Relaxed point defects in MgZn3S4 (P-43m)

Each is one defect in a periodic cell, named by the atoms that it adds and removes. Nearby atoms may have rearranged, and its site needn't be the most stable one. Unless it was free, the lattice is the bulk crystal's, which may come from another functional.

S in place of one Mg atom (Mg5S25Zn18, charge +3, atomic moments summing to 0.7 μB), loosely relaxed in r2SCAN:
48
Lattice="-5.458 -5.458 5.458 -5.458 5.458 5.458 -5.458 0 -10.9159" pbc="T T T"
S -6.843 1.406 -6.799
Zn -8.102 -2.647 -5.613
Mg -5.474 -0.009 -5.36
Zn -8.145 2.731 -5.389
S -9.758 -4.142 -4.183
S -6.928 -1.457 -4.053
S -9.502 1.397 -4.08
Zn -2.81 -0.157 -2.79
Zn -8.206 -0.016 -2.711
Zn -10.722 2.679 -2.655
Zn -5.464 2.698 -2.695
Zn -11.03 -2.655 -2.64
S -14.823 -1.498 -1.539
S -12.273 1.439 -1.464
S -6.893 -4.064 -1.435
S -9.516 -1.45 -1.408
S -4.133 -1.399 -1.397
S -6.888 1.386 -1.402
S -9.525 4.085 -1.334
Zn -8.207 -2.782 0.012
Mg -10.879 0.011 -0.021
Mg -5.546 -0.024 0.021
Zn -8.177 2.694 0.025
S -1.282 -1.106 1.273
S -6.884 -1.475 1.445
S -12.271 -1.392 1.387
S -9.507 1.386 1.408
S -4.11 1.406 1.383
S -6.837 4.083 1.376
S -9.49 -4.078 1.471
Zn -5.331 -2.655 2.639
Zn -8.199 -0.017 2.727
Zn -10.94 2.684 2.688
Zn -5.51 2.735 2.687
Zn -13.516 -0.18 2.85
Zn -2.779 0.19 2.781
S -4.022 -1.353 4.004
S -6.832 1.394 4.031
S -9.509 -1.415 4.064
S -6.767 -4.133 4.275
Zn -8.264 2.659 5.257
Mg -10.912 0.027 5.423
Mg -5.444 0.019 5.44
S -5.557 -5.317 5.546
Zn -8.286 -2.641 5.564
S -6.844 -1.381 6.843
S -9.462 1.438 6.816
Zn -8.128 0.068 8.126

S in place of one Mg atom (Mg5S25Zn18, charge -1, atomic moments summing to 0.7 μB), loosely relaxed in r2SCAN:
48
Lattice="-5.458 -5.458 5.458 -5.458 5.458 5.458 -5.458 0 -10.9159" pbc="T T T"
S -6.833 1.369 -6.921
Zn -8.142 -2.539 -5.582
Mg -5.41 0.039 -5.491
Zn -8.212 2.683 -5.541
S -6.813 -1.321 -4.08
S -9.533 1.386 -4.07
S -9.301 -3.59 -3.83
Zn -11.004 2.698 -2.756
Zn -5.505 -2.744 -2.715
Zn -11.056 -2.544 -2.679
Zn -8.191 0.026 -2.742
Zn -2.679 0.026 -2.684
Zn -5.432 2.703 -2.747
S -4.082 -1.414 -1.425
S -9.531 -1.325 -1.365
S -12.39 1.38 -1.384
S -6.855 1.403 -1.404
S -9.565 3.979 -1.38
Zn -8.181 -2.757 -0.055
Mg -10.955 0.038 0.021
Mg -5.458 -0.02 -0.019
Zn -8.192 2.71 0.017
S -15.521 0.102 0.807
S -12.281 -1.488 1.335
S -4.065 1.394 1.343
S -9.487 -4.062 1.385
S -6.877 -1.411 1.353
S -9.544 1.4 1.41
S -6.872 4.043 1.387
Zn -13.763 -0.223 2.588
Zn -2.707 -0.025 2.612
Zn -5.551 -2.782 2.745
Zn -8.214 -0.041 2.695
Zn -5.465 2.7 2.703
S -9.537 -1.41 4.044
S -4.103 -1.342 3.98
S -12.354 1.327 4.01
S -6.896 1.368 4.01
S -4.082 3.972 4.022
S -6.826 -4.107 4.086
Zn -8.152 -2.784 5.373
Mg -10.944 -0.014 5.44
Mg -5.483 0.014 5.432
Zn -8.216 2.702 5.431
S -6.935 -1.332 6.821
S -9.578 1.397 6.837
S -6.899 3.977 6.823
Zn -8.316 -0.014 8.208

S in place of one Zn atom (Mg6S25Zn17, charge +4), loosely relaxed in r2SCAN:
48
Lattice="-5.458 -5.458 5.458 -5.458 5.458 5.458 -5.458 0 -10.9159" pbc="T T T"
S -6.691 1.605 -7.022
Zn -8.019 -2.491 -5.625
Mg -5.335 0.002 -5.43
Zn -8.363 2.958 -5.289
S -6.806 -1.368 -4.082
S -9.517 1.39 -4.083
S -12.293 4.012 -4.072
S -9.654 -3.857 -3.884
S -12.147 -1.552 -3.865
Zn -8.054 0.11 -2.871
S -10.909 -2.714 -2.728
Zn -2.725 -0.054 -2.741
Zn -10.914 2.719 -2.733
Zn -5.466 2.719 -2.664
Zn -13.831 0.18 -2.54
S -9.628 -1.53 -1.542
S -6.821 -4.034 -1.391
S -4.045 -1.407 -1.395
S -12.312 1.401 -1.366
S -6.892 1.38 -1.383
S -9.541 4.014 -1.387
Mg -5.47 -0.026 -0.029
Mg -0.119 0.009 -0.01
Zn -8.198 2.695 0.037
Mg -10.971 0.021 0.062
Zn -8.067 -2.905 0.152
S -12.328 -1.377 1.447
S -6.873 -1.392 1.373
S -9.512 1.352 1.392
S -4.094 1.426 1.395
S -6.872 4.036 1.387
S -9.535 -4.047 1.456
Zn -2.869 -0.139 2.468
Zn -5.463 -2.736 2.651
Zn -8.192 -0.028 2.726
Zn -10.841 2.719 2.724
Zn -5.542 2.716 2.734
Zn -13.504 -0.136 2.987
S -6.831 -4.057 3.998
S -4.054 -1.373 4.005
S -9.513 -1.392 4.082
S -6.866 1.341 4.067
S -4.115 4.093 4.082
Zn -8.357 -2.953 5.247
Mg -5.401 0.021 5.401
Zn -8.176 2.707 5.403
Mg -10.913 -0.026 5.491
S -9.488 1.392 6.827

S in place of one Zn atom (Mg6S25Zn17, charge +3, atomic moments summing to 0.7 μB), loosely relaxed in r2SCAN:
48
Lattice="-5.458 -5.458 5.458 -5.458 5.458 5.458 -5.458 0 -10.9159" pbc="T T T"
S -6.832 1.458 -7.072
Zn -8.08 -2.558 -5.548
Mg -10.863 -0.01 -5.474
Mg -5.372 0.012 -5.452
Zn -8.319 2.886 -5.32
S -6.826 -1.352 -4.078
S -9.502 1.372 -4.06
S -9.712 -3.968 -3.972
S -12.284 -1.619 -3.998
S -11.047 -2.805 -2.806
Zn -2.758 -0.036 -2.765
Zn -8.083 0.082 -2.747
Zn -10.915 2.704 -2.727
Zn -13.779 0.104 -2.577
S -6.832 -4.029 -1.402
S -4.053 -1.405 -1.397
S -12.326 1.389 -1.36
S -6.827 1.448 -1.391
S -9.54 4.021 -1.391
S -9.289 -1.199 -1.216
Mg -0.129 -0.053 -0.051
Mg -5.477 -0.021 -0.035
Zn -8.169 2.722 0.027
Zn -8.103 -2.759 0.07
Mg -10.921 0.071 0.09
S -9.518 -4.026 1.394
S -12.335 -1.355 1.419
S -6.816 -1.393 1.417
S -9.472 1.405 1.426
S -4.109 1.4 1.387
S -6.858 4.06 1.394
Zn -2.848 -0.126 2.516
Zn -5.449 -2.763 2.688
Zn -10.894 -2.71 2.733
Zn -8.152 -0.008 2.727
Zn -10.874 2.735 2.718
Zn -5.532 2.707 2.722
Zn -13.559 -0.083 2.929
S -6.859 -4.078 3.999
S -4.056 -1.397 4.027
S -9.501 -1.378 4.058
S -6.839 1.347 4.094
S -4.096 4.048 4.07
Zn -8.334 -2.909 5.289
Zn -8.193 2.696 5.409
Mg -10.917 -0.014 5.465
S -9.484 1.367 6.842
S -6.853 3.988 6.844

Mg in place of one S atom (Mg7S23Zn18, charge +2), relaxed in r2SCAN:
48
Lattice="-5.458 -5.458 5.458 -5.458 5.458 5.458 -5.458 0 -10.9159" pbc="T T T"
S -6.797 -1.326 -9.562
S -6.945 1.306 -6.833
Zn -8.081 -2.644 -5.854
Mg -5.46 -0.025 -5.455
Zn -8.276 2.716 -5.509
Mg -10.698 -5.233 -5.25
S -6.94 -1.496 -4.085
S -9.558 1.378 -4.106
S -4.06 1.314 -4.036
Mg -8.618 -3.162 -3.156
Zn -8.216 0.092 -2.767
Zn -10.945 2.728 -2.819
Zn -2.668 -0.034 -2.679
Zn -5.437 2.665 -2.733
Zn -11.336 -2.605 -2.599
S -6.934 -4.095 -1.488
S -9.54 -1.497 -1.482
S -12.289 1.321 -1.508
S -4.075 -1.4 -1.404
S -15.013 -1.32 -1.351
S -6.871 1.368 -1.414
S -9.571 3.967 -1.368
Mg -10.923 -0.013 -0.023
Mg -5.472 -0.016 0.009
Zn -8.156 2.688 0.035
Zn -8.215 -2.796 0.095
S -12.277 -1.503 1.314
S -6.889 -1.43 1.372
S -9.515 1.342 1.37
S -4.104 1.43 1.389
S -6.853 4.066 1.378
Zn -2.78 -0.016 2.614
Zn -5.52 -2.792 2.686
Zn -8.184 -0.03 2.736
Zn -10.804 2.689 2.718
Zn -13.563 -0.375 2.785
Zn -5.473 2.768 2.755
S -9.548 -1.419 4.023
S -4.124 -1.389 3.972
S -6.876 1.405 4.031
S -6.8 -4.093 4.118
Zn -8.237 -2.782 5.391
Mg -10.903 -0.021 5.442
Mg -5.499 0 5.411
Zn -8.147 2.768 5.432
S -6.946 -1.381 6.783
S -9.533 1.437 6.795
Zn -8.3 -0.006 8.12

Mg in place of one S atom (Mg7S23Zn18, charge +4), loosely relaxed in r2SCAN:
48
Lattice="-5.458 -5.458 5.458 -5.458 5.458 5.458 -5.458 0 -10.9159" pbc="T T T"
S -6.941 1.309 -6.853
Zn -7.864 -2.39 -6.057
Mg -5.419 0.032 -5.502
Zn -8.279 2.687 -5.476
S -6.903 -1.469 -4.111
S -9.57 1.378 -4.111
S -4.093 1.325 -4.037
Mg -8.3 -2.864 -2.855
Zn -8.209 0.191 -2.761
Zn -10.926 2.688 -2.814
Zn -2.715 -0.028 -2.743
Zn -5.428 2.674 -2.728
Zn -11.517 -2.39 -2.417
S -6.91 -4.109 -1.455
S -9.566 -1.473 -1.465
S -12.298 1.307 -1.475
S -4.046 -1.398 -1.397
S -6.865 1.399 -1.413
S -9.584 3.953 -1.366
Mg -10.932 0.034 0.043
Mg -5.477 -0.022 -0.031
Zn -8.156 2.673 0.054
Zn -8.214 -2.773 0.215
S -12.289 -1.494 1.311
S -4.109 1.405 1.336
S -6.864 -1.397 1.376
S -1.433 -1.418 1.425
S -9.472 1.321 1.38
S -6.867 4.051 1.384
Zn -2.828 0.023 2.607
Zn -5.508 -2.765 2.671
Zn -10.676 2.685 2.711
Zn -5.478 2.685 2.685
Zn -8.154 -0.039 2.761
Zn -13.28 -0.601 3.086
S -6.892 -4.029 4.029
S -9.559 -1.4 4.009
S -4.15 -1.369 3.979
S -6.876 1.411 4.033
Mg -5.79 5.133 5.12
Zn -8.283 -2.76 5.392
Mg -5.515 0.014 5.411
Zn -8.195 2.69 5.441
Mg -10.857 -0.075 5.511
S -6.955 -1.374 6.762
S -9.562 1.431 6.815
Zn -8.296 0.03 8.097
S -9.494 -1.422 9.465

Mg in place of one S atom (Mg7S23Zn18, charge -2), relaxed in r2SCAN:
48
Lattice="-5.458 -5.458 5.458 -5.458 5.458 5.458 -5.458 0 -10.9159" pbc="T T T"
S -6.712 -1.285 -9.559
S -6.954 1.358 -6.755
Zn -8.635 -3.122 -5.847
Zn -8.212 2.744 -5.451
Mg -5.495 -0.055 -5.448
Mg -10.892 -0.01 -5.439
Mg -10.421 -4.951 -4.961
S -6.879 -1.444 -3.986
S -9.492 1.389 -4.036
Mg -8.713 -3.238 -3.272
Zn -11.301 -3.124 -3.194
Zn -10.893 2.752 -2.752
Zn -5.395 -2.674 -2.66
Zn -8.141 0.035 -2.678
Zn -2.612 0.03 -2.659
Zn -5.388 2.649 -2.74
S -9.491 -1.447 -1.452
S -12.226 1.36 -1.53
S -6.875 -4.002 -1.416
S -3.99 -1.361 -1.343
S -15.018 -1.278 -1.256
S -6.801 1.395 -1.338
S -9.524 3.917 -1.251
Mg -10.933 -0.045 -0.051
Zn -8.181 -2.698 0.026
Mg -5.41 0.008 0.066
Zn -8.156 2.677 0.094
S -9.45 -4.134 1.402
S -12.186 -1.541 1.376
S -6.89 -1.354 1.417
S -9.545 1.366 1.437
S -4.04 1.48 1.401
S -6.8 4.062 1.428
Zn -14.016 -0.329 2.366
Zn -2.661 0.032 2.66
Zn -5.516 -2.7 2.752
Zn -8.19 0.04 2.778
Zn -5.381 2.804 2.827
S -4.109 -1.255 3.888
S -9.543 -1.383 4.042
S -6.835 1.435 4.081
S -6.768 -4.063 4.153
Zn -8.171 -2.692 5.406
Mg -10.943 0.044 5.429
Zn -8.086 2.793 5.536
S -7.022 -1.249 6.801
S -9.562 1.474 6.838
Zn -8.285 0.038 8.219

Mg in place of one S atom (Mg7S23Zn18, charge -4), relaxed in r2SCAN:
48
Lattice="-5.458 -5.458 5.458 -5.458 5.458 5.458 -5.458 0 -10.9159" pbc="T T T"
Zn -8.12 0.012 -8.205
S -6.882 1.43 -6.888
Mg -5.474 0.02 -5.588
Zn -8.169 2.7 -5.481
Mg -10.864 -5.427 -5.414
Zn -8.976 -3.549 -5.36
Mg -10.852 -0.1 -5.395
S -9.49 1.388 -4.037
S -6.672 -1.191 -3.84
Zn -10.799 -3.497 -3.574
Mg -8.383 -2.806 -2.924
Zn -2.716 0.042 -2.786
Zn -13.666 -0.022 -2.691
Zn -10.913 2.691 -2.692
Zn -5.308 -2.61 -2.615
Zn -8.078 0.22 -2.617
S -12.316 1.374 -1.449
S -6.742 -3.85 -1.269
S -3.918 -1.342 -1.31
S -6.729 1.526 -1.288
S -9.526 3.975 -1.343
S -9.309 -1.18 -1.214
Mg -11.024 0.023 0.025
Mg -5.426 -0.011 0.017
Zn -8.26 2.721 0.042
Zn -8.084 -2.592 0.159
S -9.479 -4.056 1.319
S -4.031 1.395 1.34
S -12.306 -1.459 1.392
S -6.86 4.029 1.409
S -6.779 -1.302 1.537
S -9.549 1.396 1.485
Zn -14.453 0.158 1.927
Zn -10.88 -2.706 2.627
Zn -5.437 2.648 2.706
Zn -8.187 0.05 2.805
Zn -5.383 -2.708 2.866
S -6.909 -4.068 3.998
S -9.54 -1.378 4.043
S -4.01 -1.309 4.008
S -4.129 3.971 4.009
S -6.826 1.377 4.114
Zn -8.153 -2.703 5.441
Mg -10.967 -0.006 5.444
Zn -8.184 2.634 5.551
S -6.959 -1.343 6.816
S -6.873 3.977 6.825
S -9.608 1.365 6.885

Mg in place of one S atom (Mg7S23Zn18, charge +3, atomic moments summing to 0.3 μB), relaxed in r2SCAN:
48
Lattice="-5.458 -5.458 5.458 -5.458 5.458 5.458 -5.458 0 -10.9159" pbc="T T T"
S -6.858 -1.382 -9.513
S -6.933 1.312 -6.841
Zn -7.954 -2.493 -5.943
Mg -5.438 0 -5.47
Zn -8.27 2.697 -5.48
S -6.919 -1.481 -4.084
S -9.553 1.369 -4.1
S -4.069 1.323 -4.039
Mg -8.511 -3.07 -3.063
Zn -8.203 0.119 -2.755
Zn -10.927 2.698 -2.814
Zn -2.698 -0.042 -2.709
Zn -5.429 2.667 -2.73
Zn -11.407 -2.482 -2.498
S -6.915 -4.077 -1.471
S -9.537 -1.485 -1.472
S -12.291 1.314 -1.485
S -4.057 -1.406 -1.394
S -6.868 1.387 -1.414
S -9.577 3.965 -1.373
Mg -10.917 0.006 0.008
Mg -5.476 -0.019 -0.016
Zn -8.159 2.682 0.041
Zn -8.214 -2.781 0.138
S -12.28 -1.494 1.317
S -6.878 -1.412 1.371
S -9.499 1.342 1.377
S -4.11 1.418 1.359
S -6.863 4.061 1.376
Zn -2.81 0.018 2.62
Zn -5.507 -2.767 2.674
Zn -8.181 -0.038 2.743
Zn -10.754 2.702 2.712
Zn -5.491 2.723 2.711
Zn -13.386 -0.474 2.97
S -9.557 -1.409 4.021
S -4.135 -1.374 3.979
S -6.879 1.398 4.025
S -6.862 -4.048 4.057
Zn -8.262 -2.759 5.401
Mg -5.504 0.012 5.413
Zn -8.166 2.718 5.434
Mg -5.549 5.384 5.364
Mg -10.888 -0.038 5.471
S -6.947 -1.37 6.777
S -9.548 1.431 6.807
Zn -8.298 0.014 8.115
S -9.522 -1.391 9.507

Mg in place of one S atom (Mg7S23Zn18, charge +1, atomic moments summing to 0.5 μB), relaxed in r2SCAN:
48
Lattice="-5.458 -5.458 5.458 -5.458 5.458 5.458 -5.458 0 -10.9159" pbc="T T T"
S -6.777 -1.264 -9.58
S -7.013 1.334 -6.791
Zn -8.329 -3.002 -5.771
Mg -5.523 -0.015 -5.468
Zn -8.316 2.747 -5.51
Mg -10.671 -5.051 -5.196
S -6.923 -1.476 -4.076
S -4.058 1.318 -4.069
S -9.543 1.379 -4.092
Mg -8.645 -3.133 -3.185
Zn -11.255 -3.049 -2.948
Zn -10.952 2.749 -2.862
Zn -5.421 2.657 -2.753
Zn -2.671 -0.016 -2.688
Zn -8.187 0.061 -2.743
S -12.243 1.341 -1.567
S -6.941 -4.066 -1.497
S -9.531 -1.483 -1.494
S -4.06 -1.393 -1.394
S -6.86 1.398 -1.406
S -9.577 3.988 -1.374
S -15.051 -1.257 -1.318
Mg -10.918 -0.018 -0.093
Mg -5.46 0.008 0.011
Zn -8.175 2.688 0.038
Zn -8.262 -2.71 0.072
S -12.267 -1.487 1.308
S -6.888 -1.4 1.371
S -9.538 1.35 1.362
S -4.099 1.431 1.413
S -6.85 4.071 1.375
Zn -5.515 -2.752 2.696
Zn -8.185 0.008 2.733
Zn -2.779 -0.041 2.677
Zn -10.82 2.763 2.673
Zn -5.459 2.786 2.781
Zn -13.368 -0.474 2.968
S -9.563 -1.392 4.012
S -4.108 -1.422 3.997
S -6.83 -4.06 4.099
S -6.86 1.406 4.056
Zn -8.249 -2.745 5.404
Mg -5.486 -0.041 5.441
Mg -10.896 0.012 5.456
Zn -8.117 2.789 5.462
S -6.95 -1.409 6.809
S -9.521 1.448 6.808
Zn -8.258 -0.022 8.142

Mg in place of one S atom (Mg7S23Zn18, charge -3, atomic moments summing to 0.5 μB), relaxed in r2SCAN:
48
Lattice="-5.458 -5.458 5.458 -5.458 5.458 5.458 -5.458 0 -10.9159" pbc="T T T"
Zn -8.188 -0.038 -8.159
S -6.925 1.39 -6.864
S -9.466 -1.403 -6.819
Mg -5.48 0.019 -5.564
Zn -8.186 2.704 -5.484
Mg -10.892 -5.376 -5.446
Zn -8.859 -3.68 -5.432
Mg -10.877 -0.076 -5.417
S -9.507 1.401 -4.047
S -6.722 -1.235 -3.877
Zn -10.885 -3.646 -3.441
Mg -8.374 -2.81 -2.905
Zn -2.739 0.05 -2.808
Zn -13.62 -0.06 -2.727
Zn -10.926 2.703 -2.707
Zn -5.309 -2.609 -2.628
Zn -8.092 0.217 -2.64
S -12.287 1.35 -1.469
S -9.529 4.033 -1.407
S -6.724 -3.843 -1.255
S -3.933 -1.323 -1.323
S -9.33 -1.22 -1.261
S -6.757 1.527 -1.308
Mg -10.995 0.016 0.016
Mg -5.428 0.016 0.017
Zn -8.262 2.762 0.002
Zn -8.082 -2.59 0.162
S -9.518 -4.022 1.328
S -12.348 -1.42 1.382
S -9.542 1.417 1.447
S -4.038 1.402 1.376
S -6.866 4.051 1.391
S -6.771 -1.295 1.533
Zn -14.296 0.203 2.066
Zn -10.916 -2.671 2.653
Zn -5.451 2.684 2.715
Zn -5.383 -2.716 2.844
Zn -8.193 0.062 2.788
S -6.92 -4.059 3.975
S -9.534 -1.367 4.049
S -4.119 4.005 4.028
S -6.833 1.391 4.108
Zn -8.154 -2.713 5.444
Mg -10.937 0.016 5.461
Zn -8.168 2.679 5.536
S -6.882 -1.419 6.834
S -6.86 4.024 6.837
S -9.55 1.374 6.887

Zn in place of one S atom (Mg6S23Zn19, charge +4), loosely relaxed in r2SCAN:
48
Lattice="-5.458 -5.458 5.458 -5.458 5.458 5.458 -5.458 0 -10.9159" pbc="T T T"
S -6.958 1.296 -6.867
Zn -7.92 -2.445 -5.994
Mg -5.408 0.043 -5.542
Zn -8.292 2.684 -5.514
S -6.896 -1.467 -4.126
S -9.605 1.393 -4.148
S -4.121 1.298 -4.017
Zn -8.243 0.255 -2.793
Zn -10.944 2.687 -2.812
Zn -2.714 -0.044 -2.734
Zn -5.453 2.679 -2.733
Zn -8.007 -2.569 -2.554
Zn -11.474 -2.457 -2.478
S -9.599 -1.472 -1.465
S -12.315 1.306 -1.486
S -4.048 -1.405 -1.388
S -6.873 1.387 -1.418
S -9.583 3.954 -1.388
Mg -5.483 -0.026 -0.031
Zn -8.163 2.684 0.027
Mg -10.977 0.049 0.053
Zn -8.248 -2.793 0.278
S -12.309 -1.508 1.3
S -9.451 1.296 1.349
S -4.12 1.397 1.334
S -6.866 -1.41 1.373
S -1.433 -1.415 1.417
S -6.878 4.045 1.375
Zn -2.842 0.004 2.604
Zn -5.501 -2.777 2.672
Zn -10.601 2.655 2.7
Zn -5.488 2.682 2.682
Zn -8.151 -0.047 2.763
Zn -13.335 -0.534 3.018
S -6.899 -4.036 4.021
S -9.565 -1.409 3.997
S -4.149 -1.385 3.976
S -12.354 1.33 4.01
S -6.879 1.404 4.03
Mg -5.76 5.169 5.15
Zn -8.293 -2.772 5.387
Mg -5.526 -0.014 5.396
Zn -8.184 2.687 5.445
Mg -10.835 -0.096 5.531
S -6.959 -1.394 6.749
S -9.553 1.424 6.815
Zn -8.287 0.007 8.085
S -9.514 -1.418 9.45

Zn in place of one S atom (Mg6S23Zn19, charge -2), relaxed in r2SCAN:
48
Lattice="-5.458 -5.458 5.458 -5.458 5.458 5.458 -5.458 0 -10.9159" pbc="T T T"
S -6.758 -1.281 -9.556
S -7.02 1.382 -6.729
Zn -8.49 -3.069 -5.793
Mg -5.494 -0.054 -5.49
Mg -10.9 -0.033 -5.421
Zn -8.242 2.799 -5.391
Mg -10.78 -5.003 -5.294
S -6.881 -1.477 -4.104
S -9.502 1.38 -4.044
Zn -9.222 -3.83 -3.723
Zn -11.353 -3.14 -3.097
Zn -2.706 -0.02 -2.756
Zn -5.429 2.645 -2.781
Zn -10.844 2.787 -2.769
Zn -5.492 -2.721 -2.732
Zn -8.169 -0.097 -2.747
Zn -13.674 0.062 -2.666
S -9.555 -1.507 -1.508
S -12.172 1.392 -1.512
S -4.026 -1.392 -1.393
S -6.834 1.346 -1.414
S -15.032 -1.269 -1.285
S -9.452 3.976 -1.31
Zn -8.203 -2.731 -0.085
Mg -10.89 -0.075 -0.063
Mg -5.435 -0.005 0.006
Zn -8.157 2.636 0.035
S -9.488 -4.116 1.345
S -12.24 -1.451 1.422
S -6.912 -1.356 1.361
S -9.54 1.361 1.411
S -4.073 1.456 1.379
S -6.81 4.013 1.421
Zn -5.519 -2.662 2.689
Zn -8.197 0.023 2.745
Zn -2.716 0.043 2.682
Zn -13.552 -0.006 2.835
Zn -5.41 2.763 2.828
S -4.114 -1.296 3.92
S -6.886 -4.027 4.004
S -9.548 -1.406 4.019
S -6.846 1.4 4.091
S -12.134 1.402 4.225
Zn -8.208 -2.703 5.397
Zn -8.114 2.793 5.498
Mg -10.807 -0.025 5.558
S -7.027 -1.298 6.814
S -9.492 1.485 6.898

Zn in place of one S atom (Mg6S23Zn19, charge -4), relaxed in r2SCAN:
48
Lattice="-5.458 -5.458 5.458 -5.458 5.458 5.458 -5.458 0 -10.9159" pbc="T T T"
S -6.999 1.393 -6.814
Zn -8.715 -3.244 -5.717
Mg -5.423 0.081 -5.545
Zn -8.246 2.78 -5.456
Mg -10.894 -0.023 -5.424
Mg -10.584 -5.165 -5.123
S -9.507 1.395 -4.054
S -6.725 -1.214 -4.017
Zn -8.939 -3.686 -3.438
Zn -11.222 -3.25 -3.288
Zn -2.66 0.034 -2.759
Zn -5.355 2.636 -2.771
Zn -10.921 2.743 -2.781
Zn -5.509 -2.605 -2.685
Zn -13.701 0.015 -2.663
Zn -8.14 -0.004 -2.71
S -12.259 1.383 -1.499
S -3.986 -1.326 -1.383
S -6.78 1.437 -1.352
S -6.729 -3.934 -1.288
S -9.476 -1.19 -1.297
S -9.55 3.888 -1.254
Zn -8.162 -2.606 -0.103
Mg -5.436 -0.006 0.009
Mg -10.964 0.083 0.055
Zn -8.184 2.644 0.078
S -9.396 -4.047 1.315
S -4.048 1.419 1.35
S -12.17 -1.545 1.369
S -6.852 -1.33 1.438
S -6.818 4.035 1.392
S -9.544 1.423 1.523
Zn -14.208 -0.536 2.179
Zn -2.694 -0.012 2.686
Zn -5.416 2.714 2.737
Zn -5.493 -2.723 2.754
Zn -8.194 0.009 2.772
S -4.118 -1.306 3.952
S -6.821 -4.106 4.062
S -9.519 -1.41 4.063
S -6.844 1.404 4.088
S -4.146 4.077 4.067
Zn -8.13 -2.745 5.416
Mg -10.912 0.027 5.454
Zn -8.191 2.744 5.484
S -6.991 -1.294 6.804
S -6.85 4.075 6.79
S -9.551 1.42 6.877

Zn in place of one S atom (Mg6S23Zn19, charge -3, atomic moments summing to 0.4 μB), loosely relaxed in r2SCAN:
48
Lattice="-5.458 -5.458 5.458 -5.458 5.458 5.458 -5.458 0 -10.9159" pbc="T T T"
S -6.976 1.391 -6.839
Mg -5.39 0.086 -5.564
Zn -8.351 -2.912 -5.539
Zn -8.237 2.732 -5.494
Mg -10.899 -0.044 -5.446
Mg -10.572 -5.147 -5.103
S -6.775 -1.234 -4.105
S -9.519 1.387 -4.08
Zn -9.007 -3.865 -3.56
Zn -11.009 -2.933 -2.937
Zn -10.936 2.719 -2.797
Zn -5.524 -2.603 -2.725
Zn -8.184 -0.024 -2.729
Zn -2.627 0.025 -2.712
Zn -5.365 2.605 -2.741
S -12.3 1.393 -1.537
S -6.894 -3.952 -1.449
S -4.014 -1.349 -1.399
S -6.816 1.372 -1.366
S -9.57 -1.239 -1.334
S -9.562 3.838 -1.254
Zn -8.199 -2.62 -0.087
Mg -5.433 -0.016 0.024
Mg -11.026 0.085 0.05
Zn -8.172 2.616 0.083
S -1.363 -1.351 1.33
S -9.388 -4.074 1.356
S -12.173 -1.607 1.358
S -6.868 -1.361 1.426
S -4.061 1.426 1.379
S -6.821 4.044 1.378
S -9.561 1.399 1.505
Zn -14.153 -0.645 2.232
Zn -5.478 -2.721 2.749
Zn -2.701 -0.002 2.673
Zn -8.209 0.001 2.772
Zn -5.425 2.757 2.761
S -4.071 -1.339 3.965
S -6.776 -4.079 4.13
S -9.54 -1.414 4.071
S -6.847 1.4 4.076
Zn -8.155 -2.726 5.447
Mg -11.002 0.072 5.366
Zn -8.172 2.758 5.477
S -6.954 -1.326 6.84
S -9.583 1.424 6.814
Zn -8.27 0.024 8.185
S -9.584 -1.336 9.551

One Zn vacancy (Mg12S48Zn35, charge -2), relaxed in r2SCAN:
95
Lattice="5.458 10.9159 5.458 5.458 5.458 -10.9159 -5.458 10.9159 -5.458" pbc="T T T"
Mg 0.047 16.43 -16.303
S 1.401 17.801 -14.945
Zn 2.733 10.912 -13.621
Zn 0.001 13.683 -13.643
Zn 2.705 21.775 -13.582
S 4.076 12.298 -12.293
S 1.409 14.991 -12.31
S 4.072 17.761 -12.299
Mg -0.041 16.432 -10.979
Zn 2.688 19.169 -10.98
Mg 0.007 10.918 -10.922
Zn 2.72 13.643 -10.927
Mg 5.458 21.835 -10.905
Zn 2.78 8.255 -10.845
Mg 5.424 10.852 -10.844
S 4.074 9.491 -9.473
S 1.384 12.33 -9.524
S -1.39 14.987 -9.532
S 4.065 14.966 -9.515
S 1.404 17.773 -9.54
S 4.072 20.425 -9.51
S 6.863 23.234 -9.507
Zn 2.752 10.863 -8.257
Zn 0.028 8.182 -8.184
Zn -2.703 10.926 -8.159
Zn 5.46 13.609 -8.186
Zn -0.007 13.657 -8.205
Zn 2.712 16.378 -8.212
Zn 8.214 16.38 -8.157
Zn 5.459 19.096 -8.185
Zn 2.728 21.832 -8.206
Zn 2.766 5.51 -8.128
S 4.06 6.878 -6.881
S 6.852 9.492 -6.894
S -1.37 12.326 -6.857
S 4.05 12.296 -6.859
S 1.403 14.978 -6.858
S 6.858 14.964 -6.858
S 4.059 17.754 -6.858
S 1.396 20.427 -6.862
S 6.848 20.421 -6.859
S 4.056 23.233 -6.861
S 1.387 9.526 -6.85
S 9.523 17.774 -6.832
Zn 2.725 2.74 -5.46
Zn 2.754 8.119 -5.52
Mg 5.493 10.848 -5.528
Mg -0.001 10.908 -5.455
Zn 2.735 13.621 -5.47
Mg 0.002 16.368 -5.457
Mg 5.468 16.366 -5.454
Zn 2.736 19.097 -5.462
Mg 0.009 5.452 -5.449
Zn -2.709 8.2 -5.437
Zn -2.756 13.582 -5.396
Zn 8.2 13.635 -5.449
S 4.049 9.512 -4.081
S 1.4 12.309 -4.054
S 6.836 12.299 -4.074
S -1.379 14.982 -4.064
S 4.058 14.963 -4.063
S 9.507 14.985 -4.061
S 1.405 17.768 -4.059
S 6.848 17.762 -4.069
S 4.062 20.431 -4.061
S 1.392 6.847 -4.043
S -1.374 9.509 -4.039
Zn 5.455 8.184 -2.769
Zn -2.765 10.973 -2.785
Zn 0.016 2.736 -2.683
Zn 2.725 5.442 -2.727
Zn 0.002 8.163 -2.718
Zn 2.734 10.889 -2.741
Zn -0.024 13.634 -2.725
Zn 5.459 13.625 -2.727
Zn 2.734 16.361 -2.724
Zn 0.027 19.117 -2.704
S 1.417 4.063 -1.372
S 4.072 6.854 -1.404
S 1.405 9.506 -1.387
S 4.056 12.293 -1.393
S 1.4 14.967 -1.39
S 6.836 14.96 -1.403
S -1.373 17.783 -1.398
S 4.061 17.765 -1.394
S 1.409 20.447 -1.379
Zn 2.731 8.163 0.01
Mg -0.002 10.906 -0.001
Mg 5.47 10.912 0.009
Zn 2.731 13.632 0.009
S 1.415 6.84 1.401
S 4.071 9.514 1.403
S 1.404 12.295 1.405
S 6.862 12.313 1.412
S 4.064 14.966 1.408
